Relaxed crystal structures

RbLa2Ag3Te8 (P4mm), relaxed in r2SCAN+rVV10:
{"group": "P4mm", "cell": {"a": 4.424, "c": 21.709}, "sites": [["Rb", "1a", 0, 0, 0], ["Ag", "1b", 0.5, 0.5, 0.2477], ["Ag", "2c", 0.5, 0, 0.1611], ["La", "1a", 0, 0, 0.5388], ["La", "1b", 0.5, 0.5, 0.7358], ["Te", "1a", 0, 0, 0.2543], ["Te", "1a", 0, 0, 0.6948], ["Te", "1b", 0.5, 0.5, 0.078], ["Te", "1b", 0.5, 0.5, 0.5826], ["Te", "2c", 0.5, 0, 0.4191], ["Te", "2c", 0.5, 0, 0.8567]]}

RbLa2Ag3Te8 (Cm), relaxed in r2SCAN+rVV10:
{"group": "Cm", "cell": {"a": 9.142, "b": 8.71, "c": 11.608, "beta": 88.88}, "sites": [["Rb", "2a", 0, 0, 0.748], ["La", "4b", 0.237, 0.2503, 0.2313], ["Ag", "2a", 0.3031, 0, 0.5304], ["Ag", "4b", -0.0192, 0.2422, 0.4704], ["Te", "2a", -0.0133, 0, 0.3083], ["Te", "2a", 0.4838, 0, 0.307], ["Te", "4b", 0.2239, 0.2877, 0.5963], ["Te", "2a", 0.2435, 0, 0.0102], ["Te", "2a", 0.7407, 0, 0.0106], ["Te", "4b", -0.0078, 0.2513, 0.0121]]}
